Relaxed surfaces of Ba2O (P-3m1)

Miller indices refer to the conventional cell with roughly a = 4.0 Å, c = 6.8 Å. A slab's termination, or an adsorbate's site, needn't be the most stable one. Unless it was free, the lattice is the bulk crystal's, which may come from another functional.

A (0001) slab (4 Ba and 2 O atoms), relaxed in r2SCAN+rVV10:
6
Lattice="3.9369 0 0 -1.9685 3.4095 0 0 0 25.9658" pbc="T T F"
Ba 1.968 1.136 7.756
O 0 0 9.481
Ba 0 2.273 10.81
Ba 1.968 1.136 15.156
O 0 0 16.485
Ba 0 2.273 18.209

A (01-13) slab (16 Ba and 8 O atoms), relaxed in r2SCAN+rVV10 with the first 13 atoms held:
24
Lattice="3.9369 0 0 -1.9685 12.4841 0 0 0 32.5998" pbc="T T F"
O 0 5.587 12.39
Ba 1.968 3.793 12.971
Ba 0 10.174 13.764
O 1.968 8.38 14.345
Ba 0 6.587 14.926
Ba 0 0.483 15.719
O 0 11.174 16.3
Ba 1.968 9.38 16.881
Ba 1.968 3.276 17.674
O 0 1.483 18.255
Ba 0 12.174 18.835
Ba 0 6.07 19.629
O 1.968 4.276 20.21
Ba 1.968 1.285 7.002
O 0 1.715 8.309
Ba 0 4.035 9.523
Ba 0 0.801 10.706
O 1.968 2.728 10.71
Ba 1.968 7.328 11.68
Ba 0 2.429 20.839
Ba 1.968 8.958 21.456
O 0 7.211 22.08
Ba 1.968 5.298 22.783
Ba 0 8.144 24.495

A (10-12) slab (24 Ba and 12 O atoms), relaxed in r2SCAN+rVV10 with the first 16 atoms held:
36
Lattice="3.9369 0 0 0 19.7718 0 0 0 30.6114" pbc="T T F"
Ba 1.968 5.488 12.837
Ba 1.968 15.373 12.837
O 1.968 2.831 13.445
O 1.968 12.717 13.445
Ba 1.968 0.174 14.054
Ba 1.968 10.06 14.054
Ba 0 3.136 15.306
Ba 0 13.022 15.306
O 0 0.479 15.914
O 0 10.365 15.914
Ba 0 7.708 16.522
Ba 0 17.594 16.522
Ba 1.968 0.784 17.774
Ba 1.968 10.67 17.774
O 1.968 8.013 18.383
O 1.968 17.899 18.383
Ba 1.968 19.142 7.361
Ba 1.968 14.912 8.872
O 1.968 17.373 8.946
Ba 1.968 4.884 9.328
Ba 0 8.335 10.223
Ba 0 17.781 10.49
O 1.968 6.969 10.614
O 0 15.052 10.595
O 0 4.504 10.953
Ba 0 2.226 11.629
Ba 0 12.579 11.588
Ba 1.968 5.189 18.759
Ba 1.968 15.303 19.021
O 0 5.63 20.268
Ba 0 8.122 20.306
Ba 0 18.409 20.293
O 0 15.531 20.905
Ba 0 12.84 21.442
Ba 0 3.82 21.848
Ba 1.968 15.911 22.654

A (01-12) slab (12 Ba and 6 O atoms), relaxed in r2SCAN+rVV10 with the first 9 atoms held:
18
Lattice="3.9369 0 0 0 9.8859 0 0 0 31.0406" pbc="T T F"
Ba 1.968 6.576 12.837
O 0 4.703 13.052
Ba 1.968 2.831 13.266
Ba 0 8.928 15.306
O 1.968 7.055 15.52
Ba 0 5.182 15.735
Ba 1.968 1.394 17.774
O 0 9.407 17.989
Ba 1.968 7.534 18.203
Ba 1.968 2.002 6.888
O 0 2.098 8.263
Ba 0 4.013 10.031
Ba 0 0.551 10.318
O 1.968 2.406 10.814
Ba 0 3.802 20.15
O 1.968 1.948 20.436
Ba 0 9.777 20.697
Ba 1.968 2.358 22.962

A (10-13) slab (16 Ba and 8 O atoms), relaxed in r2SCAN+rVV10 with the first 9 atoms held:
24
Lattice="3.9369 0 0 1.9685 12.4841 0 0 0 31.3675" pbc="T T F"
Ba 3.937 10.932 13.623
O 3.937 8.208 13.694
Ba 3.937 5.483 13.764
O 1.968 5.414 15.648
Ba 1.968 8.139 15.577
Ba 1.968 2.69 15.719
Ba 3.937 5.346 17.532
O 3.937 2.621 17.603
Ba 1.968 12.38 17.674
Ba 3.937 1.384 7.954
Ba 1.968 4.172 9.693
O 1.968 1.448 9.783
Ba 3.937 10.933 9.794
Ba 3.937 1.256 11.624
Ba 1.968 8.244 11.817
O 1.968 11.034 11.767
Ba 1.968 2.555 19.403
O 3.937 12.432 19.764
Ba 3.937 9.317 20.108
Ba 3.937 0.04 21.5
O 1.968 10.122 21.91
Ba 1.968 6.069 22.038
O 3.937 7.548 22.005
Ba 3.937 9.417 23.562

A (10-12) slab (48 Ba and 24 O atoms), relaxed in r2SCAN+rVV10 with the first 40 atoms held:
72
Lattice="9.8859 0 0 0 15.7476 0 0 0 31.8634" pbc="T T F"
O 0.479 0 12.229
O 0.479 3.937 12.229
O 0.479 7.874 12.229
O 0.479 11.811 12.229
Ba 7.708 0 12.837
Ba 7.708 3.937 12.837
Ba 7.708 7.874 12.837
Ba 7.708 11.811 12.837
Ba 0.784 1.968 14.089
Ba 0.784 5.905 14.089
Ba 0.784 9.842 14.089
Ba 0.784 13.779 14.089
O 8.013 1.968 14.697
O 8.013 5.905 14.697
O 8.013 9.842 14.697
O 8.013 13.779 14.697
Ba 5.356 1.968 15.306
Ba 5.356 5.905 15.306
Ba 5.356 9.842 15.306
Ba 5.356 13.779 15.306
Ba 8.318 0 16.558
Ba 8.318 3.937 16.558
Ba 8.318 7.874 16.558
Ba 8.318 11.811 16.558
O 5.662 0 17.166
O 5.662 3.937 17.166
O 5.662 7.874 17.166
O 5.662 11.811 17.166
Ba 3.005 0 17.774
Ba 3.005 3.937 17.774
Ba 3.005 7.874 17.774
Ba 3.005 11.811 17.774
Ba 5.967 1.968 19.026
Ba 5.967 5.905 19.026
Ba 5.967 9.842 19.026
Ba 5.967 13.779 19.026
O 3.31 1.968 19.635
O 3.31 5.905 19.635
O 3.31 9.842 19.635
O 3.31 13.779 19.635
Ba 3.477 9.707 8.015
Ba 3.067 3.177 8.238
Ba 4.895 13.968 8.845
Ba 5.666 5.857 9.187
O 3.366 5.279 9.885
O 2.498 9.701 10.143
O 2.367 2.183 10.261
Ba 0.646 5.799 10.303
Ba 0.46 13.755 10.267
O 2.97 13.828 10.314
Ba 9.82 2.022 10.393
Ba 0.045 9.753 10.381
Ba 3.21 0.207 11.616
Ba 3.304 7.748 11.58
Ba 3.294 11.675 11.622
Ba 3.296 3.882 11.935
Ba 0.492 2.024 19.929
Ba 0.579 5.698 20.247
Ba 0.495 9.978 20.241
Ba 0.485 13.905 20.284
Ba 3.855 3.883 21.471
O 0.819 7.825 21.55
Ba 3.744 11.9 21.483
Ba 3.143 0.106 21.56
O 1.421 3.723 21.603
Ba 3.329 7.898 21.597
O 1.291 11.952 21.72
O 0.423 0.627 21.978
Ba 8.008 0.049 22.677
Ba 8.78 7.685 23.018
Ba 0.722 2.729 23.625
Ba 0.312 11.946 23.849

A (0001) slab (4 Ba and 2 O atoms), relaxed in RPBE:
6
Lattice="3.9369 0 0 -1.9685 3.4095 0 0 0 26.0481" pbc="T T F"
Ba 1.968 1.136 7.533
O 0 0 9.504
Ba 0 2.273 10.766
Ba 1.968 1.136 15.282
O 0 0 16.544
Ba 0 2.273 18.515

A (0001) slab with N added as an adsorbate (12 Ba, 1 N and 6 O atoms), relaxed in RPBE with the first 9 atoms held:
19
Lattice="0 6.8189 0 -5.9054 3.4095 0 0 0 26.0481" pbc="T T F"
Ba -1.968 1.136 6.283
Ba -3.937 4.546 6.283
Ba 0 4.546 6.283
O 0 0 8.254
O -1.968 3.409 8.254
O -3.937 6.819 8.254
Ba -3.937 2.273 9.516
Ba 0 2.273 9.516
Ba -1.968 5.682 9.516
Ba -3.961 4.083 14.164
Ba -5.882 7.493 14.164
O -4.544 6.009 15.632
O -5.298 9.419 15.632
O -1.968 3.904 15.822
Ba -1.968 6.73 16.096
Ba -3.781 3.163 17.648
Ba -0.156 3.163 17.648
N -1.968 1.393 18.236
Ba -1.968 7.219 20.336
